Relaxed structures from a DFT study of the aqueous oxidation of the Ge-H bond of Ge(GeH3)2F-H (a cluster model of germanium) by H2O2; 3 further explicit waters

They can include metastable forms and fragments. Learned potentials proposed many of the starting structures.

The reactants' complex (1 F, 3 Ge, 15 H and 5 O atoms, singlet), relaxed in B3LYP-D4 in a continuum of water:
24
pbc="F F F"
F -0.233 -0.764 1.544
Ge 1.609 -0.651 1.316
Ge 2.112 1.724 1.6
Ge 2.014 -1.685 -0.86
H 2.071 -1.516 2.509
O -2.526 -0.076 -1.758
O -3.422 0.514 -0.792
O -0.32 1.658 -1.707
O -1.525 1.633 0.801
O -1.644 -2.181 -0.368
H 1.797 2.496 0.309
H 1.287 2.289 2.769
H 3.615 1.844 1.919
H 3.518 -1.554 -1.164
H 1.618 -3.172 -0.827
H 1.205 -0.954 -1.943
H -2.221 -0.908 -1.29
H -2.794 0.961 -0.157
H -1.041 1.007 -1.864
H 0.49 1.125 -1.686
H -0.951 1.798 0.018
H -1.13 0.839 1.209
H -2.364 -2.675 0.053
H -1.165 -1.752 0.369

The products' complex (1 F, 3 Ge, 15 H and 5 O atoms, singlet), relaxed in B3LYP-D4 in a continuum of water:
24
pbc="F F F"
F -0.117 -0.481 1.656
Ge 0.567 -1.335 0.174
Ge 2.934 -1.657 0.695
Ge -1.106 -3.058 -0.314
H -0.424 0.16 -1.371
O 1.673 2.341 -0.394
O 0.508 -0.023 -1.069
O -2.049 0.501 -1.774
O -0.272 2.306 1.587
O -2.54 2.46 0.062
H 3.574 -0.268 0.868
H 3.051 -2.471 1.993
H 3.593 -2.411 -0.47
H -2.465 -2.369 -0.53
H -1.18 -4.031 0.873
H -0.675 -3.802 -1.588
H 2.558 2.144 -0.05
H 1.316 1.465 -0.691
H -2.562 -0.275 -1.499
H -2.283 1.211 -1.122
H 0.46 2.442 0.94
H -0.254 1.341 1.739
H -2.585 3.343 -0.336
H -1.721 2.468 0.623

An intermediate (1 F, 3 Ge, 15 H and 5 O atoms, singlet), relaxed in B3LYP-D4 in a continuum of water:
24
pbc="F F F"
F 1.686 0.361 -1.925
Ge 1.294 0.076 -0.087
Ge -0.287 -1.765 -0.333
Ge 3.518 -0.401 0.781
H 0.732 1.484 0.163
O -2.238 1.5 -0.773
O -3.325 0.604 -1.061
O -1.735 1.25 1.983
O 0.638 -0.024 2.355
O -0.71 1.106 -2.926
H -0.477 -2.107 -1.824
H 0.264 -3.003 0.402
H -1.656 -1.417 0.284
H 4.029 0.779 1.631
H 4.499 -0.65 -0.381
H 3.454 -1.662 1.665
H -1.621 1.356 -1.552
H -3.043 -0.225 -0.627
H -1.86 1.317 1.009
H -2.523 0.785 2.303
H -0.265 0.382 2.304
H 0.503 -0.923 2.69
H -1.072 0.353 -3.418
H 0.195 0.823 -2.662

An intermediate (1 F, 3 Ge, 15 H and 5 O atoms, singlet), relaxed in B3LYP-D4 in a continuum of water:
24
pbc="F F F"
F 0.923 -1.509 1.57
Ge 0.845 -0.414 -0.228
Ge -1.433 -1.266 -0.437
Ge 2.683 -1.74 -1.119
H 1.182 0.806 0.654
O 0.736 0.947 -1.721
O 0.344 0.346 -2.981
O -1.334 2.067 1.804
O -0.451 0.084 3.038
O -1.302 2.296 -0.695
H -2.261 -0.929 0.82
H -2.182 -0.703 -1.663
H -1.391 -2.805 -0.568
H 3.029 -1.315 -2.563
H 3.948 -1.571 -0.251
H 2.31 -3.237 -1.133
H 1.2 0.081 -3.363
H -0.552 1.815 -1.161
H -0.939 1.191 2.261
H -1.282 2.093 0.749
H -1.199 -0.414 3.401
H 0.085 -0.578 2.502
H -2.118 1.921 -1.062
H -0.84 2.833 2.145
